Relaxed structures: amorphous SiO2/HfO2 with an oxide layer of 50% Eu and 50% Ga

Each slab has the added oxide between SiO2 below and HfO2 above. Learned potentials melted, quenched and relaxed it. DFT then relaxed only its middle, for up to 12 steps.

A slab (Eu4Ga4Hf24O108Si24), relaxed in r2SCAN:
164
Lattice="10.5 0 0 0 10.5 0 0 0 29" pbc="T T F"
O 9.89 1.242 5.24
O 2.17 0.05 5.281
O 4.675 0.869 5.306
O 7.197 1.579 5.483
O 4.207 8.718 5.642
O 5.341 3.475 5.761
Si 0.76 0.581 5.933
Si 3.661 10.243 5.91
Si 5.706 1.906 6.026
O 4.379 6.017 6.02
O 2.787 3.875 6.122
Si 8.631 1.666 6.233
Si 4.265 4.461 6.475
Si 4.683 7.5 6.632
O 0.191 9.733 6.64
O 8.65 3.185 6.822
O 0.354 4.46 6.791
O 1.183 1.843 6.858
O 6.298 7.531 6.894
Si 1.56 3.396 7.07
O 8.454 5.859 7.197
Si 9.352 4.511 7.426
O 8.646 0.603 7.475
O 3.704 10.429 7.536
O 5.608 1.663 7.643
Si 7.62 7.162 7.781
O 8.622 8.437 7.778
Si 9.533 9.768 7.782
O 3.813 7.754 7.988
O 4.452 4.374 8.099
Si 4.726 0.668 8.566
O 2.054 3.38 8.615
O 9.582 4.357 9.022
O 10.246 9.652 9.242
O 5.573 9.933 9.19
Si 3.267 4.258 9.263
O 7.694 6.532 9.348
Si 3.243 7.299 9.405
O 2.774 5.773 9.528
O 1.965 8.225 9.62
O 3.955 1.397 9.719
Si 9.098 5.837 9.948
O 10.181 7.054 10.104
Si 0.484 8.532 10.197
O 4.569 7.577 10.32
Si 5.224 9.063 10.506
O 3.671 3.643 10.693
Si 3.779 2.065 11.192
O 6.672 8.928 11.193
O 8.763 5.318 11.502
O 4.149 9.752 11.491
O 0.726 9.16 11.647
O 2.471 1.518 11.919
O 5.173 1.994 12.042
Eu 6.891 3.398 12.11
O 5.753 5.232 12.159
Ga 1.477 0.107 12.512
Si 7.065 8.887 12.749
O 8.49 9.558 12.914
O 0.074 4.471 13.134
Si 9.32 5.47 13.088
Ga 4.075 8.991 13.134
Si 5.713 6.383 13.217
O 7.024 7.325 13.152
O 0.007 0.809 13.329
O 7.885 1.567 13.331
O 4.295 7.171 13.486
Si 9.002 0.434 13.636
O 5.856 9.566 13.662
O 9.705 6.876 13.789
O 8.069 4.777 13.944
O 2.63 9.808 13.866
O 6.032 3.404 14.186
Eu 5.771 1.258 14.39
Ga 1.085 4.476 14.607
O 5.803 5.851 14.839
O 2.021 6.255 14.763
O 1.941 2.985 14.944
Si 6.826 4.512 15.008
Ga 0.309 6.938 15.235
O 8.926 10.395 15.237
Hf 3.821 6.373 15.627
O 3.912 1.591 15.749
Si 3.075 2.945 16.081
O 3.819 4.384 16.093
O 0.153 5.22 16.111
O 4.106 8.252 16.1
O 0.394 8.593 16.13
Eu 2.865 10.126 16.082
Si 10.108 10.088 16.243
O 0.752 0.734 16.274
O 6.645 1.482 16.307
O 7.054 4.307 16.553
O 2.355 2.704 17.583
O 4.484 6.264 17.78
O 1.881 6.658 17.86
O 9.775 10.034 17.876
O 4.422 10.3 17.9
Hf 5.975 1.18 18.031
O 7.095 6.547 18.016
Eu 5.769 8.305 17.957
O 7.124 9.996 18.023
O 10.168 3.092 18.081
Hf 0.556 5.008 18.148
O 5.025 3.031 18.204
Hf 5.965 4.858 18.159
O 9.865 6.671 18.165
O 1.841 9.975 18.17
Hf 0.793 1.371 18.299
Hf 0.717 8.257 18.472
O 7.503 1.549 19.381
O 2.185 4.673 19.405
Hf 3.49 3.016 19.513
O 7.458 4.574 19.504
Hf 3.279 6.481 19.482
Hf 8.401 6.579 19.54
Hf 8.427 10.021 19.521
Hf 8.783 3.054 19.596
Hf 3.327 10.061 19.605
O 2.192 1.406 19.736
O 9.99 1.247 19.945
O 2.133 8.188 19.871
O 4.597 8.29 19.883
O 7.439 8.304 19.857
O 4.686 1.232 20.033
O 4.685 4.88 19.989
O 9.963 4.856 19.971
O 9.932 8.452 19.996
O 8.795 3.048 21.634
O 3.544 3.055 21.638
O 3.537 6.564 21.642
O 8.789 6.558 21.635
O 3.535 10.062 21.639
O 8.785 10.059 21.633
O 0.822 3.056 21.826
O 6.072 3.056 21.826
O 0.815 6.558 21.834
O 6.064 6.559 21.836
O 0.813 10.059 21.833
O 6.063 10.057 21.835
Hf 4.951 1.308 22.122
Hf 10.201 1.308 22.119
Hf 4.955 4.806 22.123
Hf 10.206 4.804 22.117
Hf 4.948 8.31 22.127
Hf 10.2 8.309 22.119
Hf 2.288 3.056 23.221
Hf 7.539 3.053 23.218
Hf 2.286 6.558 23.224
Hf 7.539 6.556 23.22
Hf 2.284 10.059 23.223
Hf 7.536 10.057 23.219
O 1.137 1.311 23.648
O 3.579 1.309 23.596
O 6.389 1.31 23.647
O 8.829 1.303 23.592
O 1.142 4.806 23.647
O 3.583 4.807 23.592
O 6.394 4.804 23.647
O 8.834 4.803 23.586
O 1.137 8.309 23.647
O 3.577 8.313 23.599
O 6.389 8.307 23.65
O 8.829 8.308 23.59

A slab (Eu4Ga4Hf24O108Si24), relaxed in r2SCAN:
164
Lattice="10.5 0 0 0 10.5 0 0 0 29" pbc="T T F"
O 2.688 8.373 5.244
O 8.114 7.74 5.341
O 5.634 8.903 5.284
O 8.917 5.226 5.576
O 0.233 7.231 5.566
O 9.83 2.774 5.789
O 2.514 5.866 5.914
Si 4.132 8.754 5.946
O 7.098 3.295 5.993
Si 9.237 6.753 6.004
O 1.936 1.716 6.065
Si 1.753 7.309 6.092
Si 7.04 8.724 6.088
O 4.945 4.82 6.235
O 4.581 2.198 6.254
Si 8.638 3.799 6.29
O 7.721 10.191 6.307
Si 0.407 1.832 6.616
O 3.812 10.216 6.554
O 10.269 0.332 6.66
Si 5.612 3.394 6.658
Si 3.354 1.25 6.766
Si 3.883 5.871 6.809
O 4.424 7.41 6.834
Si 8.854 0.055 7.42
O 9.16 6.843 7.627
O 6.888 8.104 7.61
O 1.863 7.658 7.711
O 8.757 3.938 7.917
O 0.353 2.418 8.154
O 3.043 1.366 8.334
O 8.46 1.379 8.27
O 5.71 3.415 8.262
O 3.432 5.638 8.364
Si 8.254 7.881 8.482
O 9.001 9.326 8.464
Si 9.342 2.672 8.748
Si 2.546 6.866 8.989
Si 3.533 1.147 9.843
O 3.599 7.72 9.835
Si 5.545 3.367 9.856
O 7.971 7.418 9.994
O 4.153 10.167 9.968
O 1.43 6.372 10.099
O 4.809 2.007 10.252
O 9.444 2.904 10.315
O 4.608 4.497 10.516
O 6.963 3.432 10.608
O 2.259 1.352 10.828
Si 3.479 8.991 10.797
O 1.889 9.314 11.075
Si 8.225 2.823 11.382
O 10.385 0.402 11.595
Si 8.044 7.577 11.613
Si 1.48 0.24 11.747
Si 1.546 6.01 11.675
O 7.957 1.284 11.786
O 0.589 4.745 12.023
O 8.474 9.098 11.98
Si 4.166 4.548 12.077
O 3.156 5.88 12.052
O 9.102 6.45 12.146
Si 8.964 0.115 12.343
O 6.638 7.22 12.328
O 4.084 8.822 12.27
O 8.695 3.782 12.614
O 3.272 3.418 12.727
Si 9.652 5.08 12.822
O 5.503 4.895 12.916
O 1.308 7.128 12.871
O 1.941 0.48 13.301
Ga 3.156 7.675 13.286
Si 6.056 6.286 13.539
O 9.127 0.365 13.909
Eu 1.766 2.571 14.028
O 4.696 6.99 14.147
O 10.121 5.246 14.352
O 7.205 5.98 14.619
Ga 0.795 6.703 14.815
O 2.374 8.08 14.991
O 3.683 2.107 15.213
O 9.892 7.812 15.304
Eu 3.2 10.432 15.568
Ga 8.265 6.971 15.698
Eu 9.236 9.916 15.801
O 1.18 1.342 15.911
O 7.389 8.606 15.906
O 4.684 5.121 15.95
O 1.889 5.651 15.963
Hf 3.824 6.873 16.091
O 4.604 8.748 16.146
Ga 4.039 3.503 16.278
Hf 6.127 8.961 17.443
O 5.071 0.229 17.52
O 8.093 6.441 17.497
O 2.685 3.41 17.644
O 7.833 10.429 17.648
O 0.194 3.51 17.746
O 5.259 3.496 17.742
O 5.441 6.941 17.702
O 10.486 10.174 17.712
O 7.885 3.614 17.831
O 2.499 10.34 17.763
Hf 1.196 1.692 17.883
O 0.212 7.009 17.861
O 2.777 7.136 17.886
Hf 1.262 5.215 18.012
Eu 6.591 1.76 18.08
Hf 6.537 5.172 18.106
Hf 1.238 8.67 18.364
Hf 3.901 0.066 19.29
O 10.233 1.612 19.285
Hf 9.242 3.44 19.278
Hf 9.123 6.939 19.284
O 5.046 8.855 19.312
Hf 9.062 10.348 19.314
Hf 3.89 3.458 19.364
Hf 4.102 7.058 19.399
O 5.042 5.222 19.542
O 10.257 5.208 19.501
O 7.798 8.616 19.628
O 2.454 1.729 19.658
O 4.976 1.749 19.659
O 2.484 5.157 19.677
O 10.316 8.68 19.738
O 7.857 1.653 19.832
O 7.695 5.324 19.775
O 2.575 8.736 19.847
O 3.649 3.462 21.413
O 8.9 3.455 21.415
O 3.655 6.955 21.413
O 8.904 6.957 21.412
O 3.654 10.453 21.416
O 8.903 10.454 21.415
O 1.124 3.456 21.61
O 6.375 3.456 21.609
O 1.13 6.958 21.605
O 6.379 6.957 21.612
O 1.128 10.456 21.61
O 6.378 10.455 21.607
Hf 2.24 1.706 21.899
Hf 7.492 1.706 21.899
Hf 2.243 5.207 21.897
Hf 7.491 5.206 21.898
Hf 2.247 8.707 21.899
Hf 7.496 8.706 21.9
Hf 4.904 3.456 22.997
Hf 10.155 3.455 22.999
Hf 4.908 6.956 22.999
Hf 10.161 6.956 22.994
Hf 4.911 10.454 22.997
Hf 10.158 10.454 22.998
O 0.804 1.705 23.426
O 3.615 1.712 23.368
O 6.054 1.704 23.422
O 8.863 1.707 23.372
O 0.805 5.207 23.42
O 3.611 5.209 23.373
O 6.053 5.205 23.423
O 8.864 5.209 23.369
O 0.811 8.704 23.422
O 3.62 8.705 23.373
O 6.061 8.707 23.424
O 8.87 8.707 23.372

A slab (Eu4Ga4Hf24O108Si24), relaxed in r2SCAN:
164
Lattice="10.5 0 0 0 10.5 0 0 0 29" pbc="T T F"
O 8.064 9.692 5.333
O 6.904 7.275 5.575
O 8.141 2.042 5.774
O 1.685 6.778 5.844
O 9.667 7.594 5.849
O 1.143 9.414 5.838
O 4.306 6.373 5.971
Si 8.178 8.204 6.038
O 1.596 1.596 6.152
O 2.412 4.269 6.212
Si 8.206 0.493 6.328
Si 0.683 7.931 6.372
O 10.346 3.455 6.527
Si 2.838 5.842 6.498
Si 5.647 7.048 6.627
Si 0.858 0.258 6.72
O 9.749 0.4 6.842
Si 1.409 3.101 6.785
Si 8.802 3.103 6.851
O 8.108 4.556 7.026
O 6.993 0.261 7.423
O 5.395 8.51 7.356
O 7.948 8.412 7.659
O 6.148 6.028 7.775
O 0.767 7.976 8.002
O 2.857 6.079 8.092
Si 6.639 9.309 8.091
O 8.52 2.298 8.248
O 1.36 10.481 8.243
Si 7.375 5.182 8.343
O 1.627 2.932 8.372
Si 0.899 9.18 9.093
O 6.852 3.969 9.277
O 8.524 5.839 9.272
Si 2.743 6.979 9.5
Si 7.79 2.687 9.609
O 6.256 9.512 9.632
O 2.354 8.569 9.651
Si 1.76 2.729 9.968
O 10.245 9.404 10.17
O 6.702 1.709 10.293
O 3.342 3.002 10.301
O 1.556 6.269 10.302
O 4.148 6.813 10.316
O 8.987 2.872 10.693
O 1.443 1.332 10.78
O 0.922 3.855 10.799
Si 8.184 6.145 10.83
O 6.648 6.615 10.798
Si 6.443 9.665 11.222
O 9.164 7.29 11.255
Si 1.452 5.233 11.516
Si 5.232 6.947 11.489
Si 9.468 8.84 11.501
O 7.998 9.566 11.538
Si 6.225 1.953 11.838
Si 3.59 3.434 11.85
O 5.4 8.572 11.897
O 8.336 4.981 11.958
O 5.134 3.088 12.127
O 2.981 4.905 12.073
O 5.846 0.401 12.152
Si 8.745 3.43 12.201
Si 1.995 1.056 12.324
O 3.177 10.491 12.364
O 7.479 2.495 12.692
O 0.54 5.777 12.66
O 2.681 2.507 12.843
O 5.043 6.222 12.885
O 10.209 8.903 12.879
O 0.915 0.916 13.494
O 9.66 3.246 13.519
Hf 4.353 9.548 13.685
O 8.174 0.273 14.301
O 2.913 8.596 14.409
Eu 9.9 5.997 14.462
Ga 8.667 1.991 14.637
Ga 5.742 6.348 14.585
O 5.952 8.226 14.632
O 7.415 5.596 14.825
Eu 0.043 9.767 14.806
Eu 1.407 2.759 15.03
O 5.122 0.217 15.091
O 1.204 4.911 15.166
Eu 2.524 6.64 15.381
O 7.344 2.929 15.461
Hf 7.014 9.724 15.494
O 4.51 5.417 15.623
O 0.354 7.656 15.666
O 10.076 1.462 15.812
Si 7.636 4.422 15.956
O 3.054 1.843 16.074
O 8.713 8.943 16.143
O 9.232 4.616 16.252
Hf 4.483 1.064 17.065
O 6.874 4.747 17.346
O 6.436 10.352 17.301
Ga 4.801 4.813 17.443
O 0.859 9.976 17.404
O 2.767 7.165 17.453
O 0.86 2.986 17.636
Hf 10.005 8.292 17.642
O 5.28 2.872 17.694
O 3.805 9.716 17.708
O 5.415 6.634 17.827
Hf 10.173 1.199 17.858
O 0.148 6.347 17.946
Hf 9.917 4.464 18.169
O 8.745 2.587 18.258
Ga 4.347 8.038 18.291
O 3.188 4.68 18.506
O 8.247 7.821 18.542
O 9.049 10.236 18.582
O 3.252 1.308 18.857
Hf 6.915 3.104 19.02
Hf 2.24 2.997 19.126
Hf 7.01 6.38 19.099
Hf 1.878 6.525 19.091
Hf 2.199 9.927 19.065
Hf 7.201 9.882 19.099
O 8.41 4.886 19.339
O 0.671 8.315 19.472
O 0.807 1.207 19.566
O 6.33 1.205 19.577
O 0.859 4.641 19.644
O 5.947 8.311 19.59
O 5.822 4.704 19.657
O 3.141 8.175 19.7
O 1.909 2.986 21.216
O 7.164 2.983 21.225
O 1.913 6.482 21.216
O 7.164 6.476 21.221
O 1.909 9.979 21.216
O 7.158 9.986 21.223
O 4.634 2.982 21.41
O 9.885 2.986 21.421
O 4.637 6.482 21.418
O 9.885 6.486 21.413
O 4.633 9.985 21.418
O 9.879 9.982 21.408
Hf 0.494 1.232 21.696
Hf 5.749 1.234 21.708
Hf 0.5 4.736 21.702
Hf 5.751 4.731 21.704
Hf 0.498 8.236 21.698
Hf 5.747 8.233 21.704
Hf 3.161 2.982 22.8
Hf 8.412 2.983 22.811
Hf 3.161 6.481 22.804
Hf 8.414 6.482 22.806
Hf 3.158 9.982 22.803
Hf 8.412 9.982 22.805
O 1.862 1.232 23.169
O 4.303 1.237 23.229
O 7.115 1.236 23.184
O 9.557 1.228 23.224
O 1.863 4.737 23.179
O 4.305 4.728 23.224
O 7.115 4.732 23.183
O 9.559 4.737 23.229
O 1.866 8.234 23.173
O 4.307 8.232 23.229
O 7.118 8.232 23.175
O 9.56 8.235 23.226

A slab (Eu4Ga4Hf24O108Si24), relaxed in r2SCAN:
164
Lattice="10.5 0 0 0 10.5 0 0 0 29" pbc="T T F"
O 3.106 8.949 5.196
O 0.48 10.253 5.226
O 5.95 8.423 5.348
O 4.925 0.256 5.677
O 8.492 9.428 5.784
O 8.967 1.576 5.926
Si 4.584 9.181 5.874
Si 1.683 9.349 5.92
O 7.892 6.78 6.023
Si 9.61 0.079 6.104
Si 7.364 8.308 6.192
O 0.907 7.991 6.313
O 6.48 2.259 6.44
O 8.209 4.13 6.616
O 10.202 5.732 6.735
Si 8.014 2.541 6.848
Si 5.309 1.259 6.881
Si 8.597 5.654 6.966
O 3.987 2.076 7.25
O 2.145 10.183 7.231
Si 0.682 6.831 7.391
O 4.511 8.769 7.468
O 10.131 0.107 7.661
O 2.105 6.207 7.763
O 7.072 8.589 7.775
O 5.833 0.377 8.144
Si 1.116 0.447 8.225
O 1.533 2.036 8.21
O 8.243 2.182 8.42
Si 3.064 2.583 8.448
Si 5.747 9.278 8.414
O 3.358 4.165 8.515
O 8.265 6.064 8.516
O 0.012 7.313 8.796
Si 2.675 5.5 9.083
Si 9.191 6.811 9.623
O 1.137 10.261 9.667
O 3.822 6.4 9.79
Si 8.496 1.762 9.94
O 3.379 1.942 9.919
O 5.629 9.117 10.038
O 8.023 0.222 10.143
O 1.535 5.231 10.201
O 8.528 8.164 10.175
O 10.07 1.715 10.472
O 7.642 2.806 10.815
O 9.376 5.842 10.9
Si 0.461 0.426 10.972
Si 8.518 9.485 11.055
Si 3.816 6.941 11.32
Si 2.853 1.976 11.447
O 2.928 8.218 11.619
Si 5.798 8.84 11.653
O 9.964 9.873 11.716
O 1.791 0.779 11.843
O 2.017 3.295 11.826
Si 1.796 4.875 11.762
O 5.358 7.271 11.785
O 3.169 5.681 12.225
O 7.347 9.217 12.173
O 4.128 1.913 12.374
Si 7.552 3.021 12.427
Si 9.455 5.504 12.503
O 0.569 5.17 12.748
O 6.088 3.59 12.841
O 8.708 4.083 12.813
O 5.083 9.755 12.805
O 7.732 1.539 13.079
Si 4.819 2.842 13.535
O 8.975 6.653 13.474
Eu 3.034 9.141 13.599
Hf 6.616 0.294 14.138
O 3.748 3.91 14.103
O 2.077 7.144 14.371
O 5.273 1.635 14.528
O 1.491 1.203 14.588
Ga 3.455 5.793 14.564
O 4.582 7.301 14.597
Eu 1.525 3.261 15.304
O 6.532 8.973 15.317
Eu 8.7 7.06 15.617
O 7.565 0.852 15.773
O 7.065 3.853 15.768
Si 5.583 7.697 15.801
O 2.957 9.533 15.837
Ga 1.309 10.43 15.791
O 0.087 8.981 15.876
Ga 1.231 7.29 15.967
O 2.862 5.066 16.142
O 6.599 6.488 16.121
Ga 8.222 2.514 16.195
O 9.957 3.182 16.246
O 0.02 5.912 16.198
O 4.937 8.241 17.23
O 2.111 2.744 17.369
Hf 6.628 4.681 17.47
O 8.658 8.302 17.624
Eu 6.898 9.87 17.622
O 1.466 0.169 17.698
O 8.454 5.7 17.712
O 1.605 7.995 17.666
O 4.845 0.356 17.759
O 8.916 0.414 17.847
O 4.881 5.699 17.805
Hf 10.105 4.515 17.878
Hf 3.337 9.511 17.88
O 8.048 3.143 18.137
O 5.242 3.229 18.091
Hf 3.345 4.343 18.081
Hf 10.287 9.423 18.115
O 1.467 5.196 18.268
Hf 1.614 1.739 19.169
O 10.436 2.891 19.157
Hf 4.879 1.668 19.273
Hf 8.759 1.694 19.335
Hf 5.074 7.013 19.307
Hf 8.434 7.021 19.311
O 6.713 8.214 19.334
Hf 1.557 6.848 19.364
O 3.371 8.148 19.394
O 6.808 0.829 19.615
O 3.213 2.898 19.614
O 10.315 8.103 19.576
O 3.209 0.344 19.668
O 6.774 5.647 19.711
O 10.084 5.629 19.747
O 10.406 0.363 19.789
O 3.338 5.649 19.798
O 1.529 1.555 21.395
O 5.03 1.555 21.398
O 8.53 1.556 21.398
O 1.531 6.807 21.404
O 5.03 6.803 21.401
O 8.534 6.807 21.401
O 1.534 4.28 21.593
O 5.032 4.276 21.595
O 8.533 4.28 21.598
O 1.533 9.528 21.596
O 5.034 9.526 21.593
O 8.532 9.528 21.595
Hf 3.284 0.141 21.878
Hf 6.784 0.143 21.881
Hf 10.282 0.143 21.879
Hf 3.283 5.393 21.883
Hf 6.783 5.392 21.883
Hf 10.283 5.395 21.886
Hf 1.533 2.805 22.981
Hf 5.032 2.804 22.984
Hf 8.533 2.804 22.984
Hf 1.532 8.057 22.988
Hf 5.032 8.055 22.985
Hf 8.532 8.056 22.985
O 3.282 1.509 23.349
O 6.783 1.509 23.355
O 10.282 1.51 23.351
O 10.285 3.95 23.408
O 3.282 3.951 23.409
O 6.781 3.95 23.41
O 3.284 6.76 23.357
O 6.783 6.76 23.354
O 10.281 6.761 23.359
O 3.284 9.202 23.409
O 6.781 9.201 23.409
O 10.282 9.203 23.408

A slab (Eu4Ga4Hf24O108Si24), relaxed in r2SCAN:
164
Lattice="10.5 0 0 0 10.5 0 0 0 29" pbc="T T F"
O 5.563 3.87 5.206
O 8.309 4.967 5.22
O 2.836 3.386 5.44
O 0.028 6.51 5.479
O 0.514 9.245 5.595
O 0.252 3.848 5.703
O 1.137 1.319 5.897
Si 7.028 4.199 5.907
Si 9.777 5.136 5.941
O 6.629 0.207 6.1
O 9.182 0.542 6.119
O 7.637 2.713 6.116
Si 4.324 3.213 6.082
O 4.456 1.588 6.21
Si 1.472 2.885 6.176
Si 0.607 7.782 6.309
O 4.326 9.26 6.259
Si 0.201 0.11 6.43
Si 7.81 1.194 6.615
O 2.194 7.564 6.628
Si 5.103 0.162 6.652
O 6.644 5.121 7.202
Si 3.623 8.075 7.198
O 4.559 6.758 7.412
O 4.365 4.037 7.504
O 9.522 5.233 7.529
O 10.154 7.907 7.633
O 1.792 2.909 7.768
Si 5.218 5.362 7.971
O 0.399 10.289 8.052
O 7.838 1.337 8.217
O 5.194 0.178 8.259
O 3.38 8.829 8.624
O 2.318 5.588 8.917
Si 10.381 8.952 8.865
Si 1.914 4.025 8.99
Si 9.498 4.738 9.048
O 8.318 3.661 9.274
Si 4.402 9.891 9.416
Si 8.214 2.079 9.603
O 0.377 4.08 9.585
O 5.085 5.245 9.594
O 9.038 9.322 9.759
O 9.109 6.083 9.85
O 0.907 8.273 9.858
O 3.059 3.346 9.962
O 5.258 8.763 10.2
O 3.595 0.336 10.44
Eu 2.65 7.226 10.424
O 9.522 1.699 10.49
O 6.921 1.769 10.494
Si 4.205 4.278 10.633
O 6.881 6.868 11.115
Si 8.438 6.452 11.241
Si 8.844 9.26 11.379
O 5.214 3.416 11.534
Si 6.075 8.24 11.517
O 1.344 1.121 11.597
Si 2.599 0.139 11.733
O 3.424 5.279 11.66
O 7.269 9.314 11.784
Si 10.248 1.33 11.914
Si 6.315 2.255 11.894
O 9.304 7.741 11.864
O 2.333 9.066 11.895
O 9.671 10.323 12.236
O 8.661 5.369 12.376
O 5.606 0.92 12.455
O 4.975 7.875 12.61
O 7.266 2.846 13.001
O 3.304 0.403 13.249
O 10.046 2.277 13.175
O 2.179 6.76 13.404
Ga 2.88 5.034 13.457
Eu 10.445 6.395 13.595
Si 4.858 0.655 13.836
Eu 6.994 4.8 13.849
O 1.187 4.451 13.918
Eu 3.3 8.549 13.881
O 4.443 4.473 14.332
O 5.279 9.783 14.542
Ga 10.284 3.429 14.564
O 4.882 1.896 14.828
O 9.021 5.041 14.923
O 6.723 6.739 15.039
O 9.931 7.596 15.3
Si 4.791 3.36 15.511
Ga 5.772 8.274 15.628
O 6.3 3.755 16.069
O 3.923 8.209 16.095
Hf 8.465 6.782 16.165
O 10.353 3.011 16.307
O 7.361 8.672 16.444
O 3.633 3.265 16.602
O 8.652 5.103 17.774
O 5.493 7.48 18.005
O 8.984 7.591 18.016
O 1.658 7.65 17.989
Hf 3.559 8.633 18.045
O 1.87 10.091 18.037
Hf 10.384 3.697 18.093
Hf 6.965 3.785 18.098
O 1.645 4.959 18.052
O 5.265 9.957 18.109
O 5.159 4.676 18.332
O 8.861 10.094 18.264
Hf 7.095 8.913 18.405
Hf 3.209 3.711 18.453
Hf 0.088 8.925 18.482
O 6.301 2.079 18.589
O 1.358 2.521 18.76
O 8.88 2.587 18.919
O 3.674 2.059 19.501
Hf 1.965 0.838 19.587
Hf 5.25 0.798 19.581
Ga 8.77 0.88 19.643
Hf 1.72 6.332 19.56
Hf 5.321 6.262 19.574
Hf 8.805 6.282 19.625
O 3.554 7.36 19.619
O 7.135 7.474 19.87
O 7.128 4.899 19.962
O 10.439 4.972 19.987
O 0.035 7.579 19.964
O 0.116 10.403 20.024
O 3.398 4.939 20.095
O 3.548 10.07 20.062
O 7.081 10.351 20.058
O 1.792 0.873 21.691
O 5.296 0.87 21.69
O 8.795 0.874 21.691
O 1.801 6.123 21.704
O 5.299 6.122 21.704
O 8.802 6.128 21.71
O 1.796 3.596 21.895
O 5.299 3.595 21.893
O 8.798 3.6 21.899
O 1.8 8.843 21.888
O 5.298 8.841 21.889
O 8.799 8.846 21.896
Hf 0.049 4.714 22.192
Hf 3.548 4.711 22.184
Hf 7.048 4.714 22.189
Hf 0.05 9.961 22.172
Hf 3.549 9.96 22.17
Hf 7.047 9.959 22.174
Hf 1.795 2.121 23.279
Hf 5.296 2.121 23.277
Hf 8.795 2.121 23.28
Hf 1.802 7.377 23.286
Hf 5.299 7.375 23.287
Hf 8.801 7.378 23.293
O 0.043 0.826 23.648
O 3.546 0.828 23.642
O 7.045 0.827 23.647
O 0.046 3.268 23.713
O 3.546 3.269 23.708
O 7.045 3.268 23.712
O 0.056 6.081 23.667
O 3.551 6.08 23.659
O 7.049 6.08 23.664
O 0.053 8.524 23.706
O 3.55 8.525 23.707
O 7.047 8.523 23.708

A slab (Eu4Ga4Hf24O108Si24), relaxed in r2SCAN:
164
Lattice="10.5 0 0 0 10.5 0 0 0 29" pbc="T T F"
O 8.124 0.929 5.277
O 7.974 6.078 5.421
O 0.269 1.223 5.549
O 9.106 3.44 5.478
O 7.489 8.835 5.494
O 5.513 0.102 5.59
Si 9.298 1.867 5.915
Si 7.098 10.354 5.939
O 2.879 0.58 6.089
O 4.642 2.486 6.182
Si 8.251 4.642 6.199
O 5.643 7.14 6.214
Si 7.268 7.373 6.175
O 6.774 4.021 6.399
O 4.247 4.987 6.436
O 1.047 9.253 6.354
Si 1.318 0.357 6.47
Si 4.408 0.924 6.474
O 2.831 7.26 6.533
Si 5.257 3.793 6.868
Si 4.265 6.544 6.856
Si 1.547 7.996 7.26
O 9.171 1.807 7.535
O 0.276 7.023 7.543
O 7.22 0.104 7.551
O 9.016 5.047 7.589
O 8.074 7.434 7.608
O 1.049 0.831 8.006
O 4.71 0.629 8.064
Si 9.333 6.546 8.163
O 5.75 8.758 8.367
O 5.366 3.629 8.481
O 4.401 6.579 8.478
Si 6.03 10.327 8.604
Si 10.263 1.562 8.688
O 2.059 8.61 8.667
O 2.837 3.448 9.041
O 0.19 3.048 9.151
Si 5.138 7.676 9.363
Si 4.343 3.45 9.702
O 9.371 6.647 9.777
O 9.658 0.657 9.893
Si 1.51 3.407 9.987
O 6.356 0.104 10.141
O 6.326 7.065 10.249
Si 2.48 8.542 10.246
O 4.09 8.439 10.303
O 4.494 2.11 10.632
O 1.264 4.795 10.739
O 4.812 4.607 10.766
O 1.883 7.226 10.947
O 1.811 2.27 11.038
O 9.722 8.85 11.195
O 2.098 9.795 11.213
Si 9.379 7.273 11.265
Si 9.554 10.478 11.369
Si 6.55 10.377 11.728
Si 1.421 5.95 11.827
Si 6.467 7.302 11.839
O 8.084 0.198 12.056
O 8.035 7 12.14
Si 4.396 1.887 12.228
O 10.365 6.392 12.247
O 6.266 8.859 12.199
Si 5.464 4.6 12.265
O 10.475 0.653 12.461
O 5.661 0.93 12.595
O 5.489 6.243 12.583
Ga 1.196 1.931 12.665
Si 2.655 9.936 12.776
O 3.111 1.061 12.862
O 6.818 4.061 12.871
O 4.374 3.389 12.957
O 3.789 8.868 13.034
O 2.267 5.681 13.147
O 1.225 3.092 13.969
O 1.618 9.736 13.995
Ga 9.528 6.344 14.374
Eu 2.723 7.53 14.376
O 0.223 7.611 14.682
O 9.631 4.597 14.827
Eu 3.455 4.127 15.084
Eu 7.321 4.238 15.147
O 4.449 6.244 15.063
O 7.771 6.602 15.172
O 10.248 0.832 15.445
Ga 5.924 7.261 15.432
Hf 0.057 2.853 15.613
Eu 7.795 0.371 15.707
O 5.919 9.109 15.681
Hf 0.397 9.426 15.71
O 5.335 3.502 16.009
O 8.454 2.567 16.058
O 8.943 9.008 16.201
O 2.082 2.887 16.289
O 2.076 8.323 16.332
O 6.18 7.117 17.273
Hf 8.187 7.519 17.387
O 6.587 0.442 17.456
O 0.1 3.666 17.547
O 7.348 4.692 17.451
O 3.517 4.887 17.699
Hf 5.52 9.087 17.755
O 0.596 9.834 17.758
O 3.683 10.149 17.827
Hf 5.547 3.806 18.076
Hf 2.106 3.401 18.21
Hf 8.686 3.496 18.331
O 9.662 6.712 18.289
Hf 2.264 8.656 18.255
O 4.036 2.482 18.563
O 7.375 8.891 18.562
O 9.189 1.526 18.65
O 4.106 7.776 18.686
O 6.898 2.57 18.977
Hf 7.396 0.511 19.336
O 1.706 1.783 19.269
O 1.701 7.043 19.274
Hf 0.179 0.427 19.399
Hf 3.579 6.005 19.433
Hf 3.624 0.783 19.454
Ga 0.175 5.919 19.621
O 1.897 4.664 19.849
O 5.221 4.857 19.773
O 5.446 10.28 19.803
O 9.294 4.545 19.881
O 2.042 9.89 19.932
O 9.04 9.966 20.011
O 0.227 0.688 21.55
O 3.726 0.695 21.546
O 7.227 0.695 21.548
O 0.23 5.938 21.553
O 3.727 5.946 21.551
O 7.226 5.947 21.553
O 0.229 3.412 21.744
O 3.728 3.42 21.747
O 7.231 3.421 21.741
O 0.227 8.662 21.735
O 3.728 8.669 21.748
O 7.226 8.669 21.747
Hf 1.977 4.534 22.036
Hf 5.479 4.538 22.032
Hf 8.981 4.536 22.035
Hf 1.976 9.782 22.028
Hf 5.477 9.786 22.034
Hf 8.978 9.784 22.029
Hf 0.227 1.944 23.135
Hf 3.726 1.947 23.132
Hf 7.228 1.951 23.131
Hf 0.228 7.199 23.133
Hf 3.727 7.197 23.137
Hf 7.227 7.201 23.138
O 1.976 0.652 23.5
O 5.474 0.657 23.503
O 8.976 0.654 23.502
O 1.98 5.905 23.507
O 5.475 5.907 23.506
O 8.978 5.907 23.506
O 1.975 3.094 23.564
O 5.48 3.098 23.556
O 8.978 3.097 23.561
O 1.972 8.347 23.559
O 5.478 8.349 23.565
O 8.981 8.349 23.558
